Relaxed structures: Fm-3m KCl(100) on Immm CsO(010)

5 cells of KCl(100) on 3 of CsO(010), with [011] along [100]; the film is strained by +1.8% and −3.0% in the plane and +0.4% along its normal. The learned potential PET-MAD placed the film on the substrate, for up to three pairs of terminations. DFT then relaxed up to 6 Å on each side of the interface, with the rest of the substrate held and the rest of the film rigid, and the same atoms of each slab alone.

The interface (30 Cl, 36 Cs, 30 K and 36 O atoms), relaxed in r2SCAN+rVV10:
132
Lattice="4.2807 0 0 0 22.4541 0 0 0 50.4" pbc="T T F"
O 4.278 0.007 7.367
O 4.278 7.491 7.367
O 4.278 14.976 7.367
Cs 2.135 1.795 7.912
Cs 2.141 5.698 7.904
Cs 2.135 9.279 7.912
Cs 2.141 13.183 7.904
Cs 2.135 16.764 7.912
Cs 2.141 20.668 7.904
O 4.28 7.48 8.87
O 4.28 14.965 8.87
O 4.28 22.45 8.87
O 2.139 3.742 10.4
O 2.139 11.226 10.4
O 2.139 18.711 10.4
Cs 0.001 1.9 11.18
Cs 4.277 5.59 11.179
Cs 0.001 9.384 11.18
Cs 4.277 13.075 11.179
Cs 0.001 16.869 11.18
Cs 4.277 20.56 11.179
O 2.14 3.742 11.91
O 2.14 11.227 11.91
O 2.14 18.712 11.91
O 0 0 13.596
O 0 7.485 13.596
O 0 14.969 13.596
Cs 2.14 1.863 14.349
Cs 2.14 5.622 14.349
Cs 2.14 9.347 14.349
Cs 2.14 13.107 14.349
Cs 2.14 16.832 14.349
Cs 2.14 20.591 14.349
O 0 0 15.102
O 0 7.485 15.102
O 0 14.969 15.102
O 2.14 3.742 16.787
O 2.14 11.227 16.787
O 2.14 18.712 16.787
Cs 0 1.88 17.541
Cs 0 5.605 17.541
Cs 0 9.364 17.541
Cs 0 13.09 17.541
Cs 0 16.849 17.541
Cs 0 20.574 17.541
O 2.14 3.742 18.294
O 2.14 11.227 18.294
O 2.14 18.712 18.294
O 0.004 0.02 20.028
O 4.28 7.468 19.957
O 0.006 14.892 20.023
Cs 2.14 5.611 20.696
Cs 2.139 9.324 20.7
Cs 2.147 16.789 20.712
Cs 2.145 20.592 20.729
Cs 2.144 1.835 20.81
Cs 2.147 13.091 20.828
O 4.28 7.47 21.45
O 0.007 14.977 21.517
O 0.004 22.419 21.525
O 2.155 18.667 23.095
O 2.149 3.75 23.169
O 2.143 11.139 23.191
Cs 0.009 5.611 23.877
Cs 0.002 9.277 23.896
Cs 0.015 16.82 23.909
Cs 0.014 20.495 23.926
Cs 0.009 2.018 24.144
Cs 0.002 12.859 24.188
O 2.155 18.657 24.58
O 2.15 3.893 24.652
O 2.142 10.994 24.675
Cl 0.009 7.387 26.972
K 2.151 4.91 27.089
K 2.147 9.838 27.104
K 2.151 18.598 27.09
Cl 0.009 16.246 27.305
Cl 0.011 20.926 27.339
Cl 0.011 2.741 27.513
Cl 0.007 11.985 27.53
K 2.151 0.617 27.624
K 2.148 14.101 27.617
K 0.012 7.362 30.315
Cl 2.153 5.129 30.384
Cl 2.152 9.594 30.39
Cl 2.152 18.584 30.404
K 0.012 16.372 30.49
K 0.013 20.8 30.5
Cl 2.153 0.61 30.591
K 0.013 2.905 30.557
K 0.012 11.817 30.564
Cl 2.152 14.113 30.587
K 2.153 0.623 33.616
Cl 0.013 2.869 33.616
K 2.153 5.114 33.616
Cl 0.013 7.359 33.616
K 2.153 9.605 33.616
Cl 0.013 11.85 33.616
K 2.153 14.096 33.616
Cl 0.013 16.341 33.616
K 2.153 18.587 33.616
Cl 0.013 20.832 33.616
Cl 2.153 0.623 36.748
K 0.013 2.869 36.748
Cl 2.153 5.114 36.748
K 0.013 7.359 36.748
Cl 2.153 9.605 36.748
K 0.013 11.85 36.748
Cl 2.153 14.096 36.748
K 0.013 16.341 36.748
Cl 2.153 18.587 36.748
K 0.013 20.832 36.748
K 2.16 0.628 39.876
Cl 0.016 2.873 39.875
K 2.16 5.119 39.876
Cl 0.016 7.363 39.875
K 2.16 9.61 39.876
Cl 0.016 11.854 39.875
K 2.16 14.101 39.876
Cl 0.016 16.345 39.875
K 2.16 18.591 39.876
Cl 0.016 20.836 39.875
Cl 2.152 0.625 42.999
K 0.013 2.87 42.975
Cl 2.152 5.115 42.999
K 0.013 7.36 42.975
Cl 2.152 9.606 42.999
K 0.013 11.851 42.975
Cl 2.152 14.097 42.999
K 0.013 16.342 42.975
Cl 2.152 18.588 42.999
K 0.013 20.833 42.975

The strained slab of Fm-3m KCl(100) alone (30 Cl and 30 K atoms), relaxed in r2SCAN+rVV10:
60
Lattice="4.2807 0 0 0 22.4541 0 0 0 28.8" pbc="T T F"
K 2.166 0.607 6.614
Cl 0.028 2.849 6.589
K 2.167 5.095 6.613
Cl 0.021 7.342 6.589
K 2.161 9.587 6.609
Cl 0.021 11.832 6.585
K 2.161 14.079 6.606
Cl 0.022 16.322 6.586
K 2.166 18.569 6.617
Cl 0.023 20.813 6.596
Cl 2.159 0.609 9.712
K 0.019 2.853 9.706
Cl 2.159 5.099 9.709
K 0.017 7.347 9.706
Cl 2.157 9.592 9.707
K 0.017 11.834 9.71
Cl 2.155 14.08 9.705
K 0.016 16.325 9.701
Cl 2.154 18.57 9.712
K 0.02 20.817 9.713
K 2.158 0.612 12.831
Cl 0.018 2.857 12.831
K 2.158 5.103 12.831
Cl 0.018 7.348 12.831
K 2.158 9.593 12.831
Cl 0.018 11.839 12.831
K 2.158 14.084 12.831
Cl 0.018 16.33 12.831
K 2.158 18.575 12.831
Cl 0.018 20.82 12.831
Cl 2.158 0.612 15.963
K 0.018 2.857 15.963
Cl 2.158 5.103 15.963
K 0.018 7.348 15.963
Cl 2.158 9.593 15.963
K 0.018 11.839 15.963
Cl 2.158 14.084 15.963
K 0.018 16.33 15.963
Cl 2.158 18.575 15.963
K 0.018 20.82 15.963
K 2.165 0.617 19.091
Cl 0.021 2.861 19.09
K 2.165 5.107 19.091
Cl 0.021 7.352 19.09
K 2.165 9.598 19.091
Cl 0.021 11.843 19.09
K 2.165 14.089 19.091
Cl 0.021 16.334 19.09
K 2.165 18.58 19.091
Cl 0.021 20.824 19.09
Cl 2.157 0.613 22.215
K 0.018 2.858 22.19
Cl 2.157 5.104 22.215
K 0.018 7.349 22.19
Cl 2.157 9.595 22.215
K 0.018 11.84 22.19
Cl 2.157 14.085 22.215
K 0.018 16.331 22.19
Cl 2.157 18.576 22.215
K 0.018 20.821 22.19
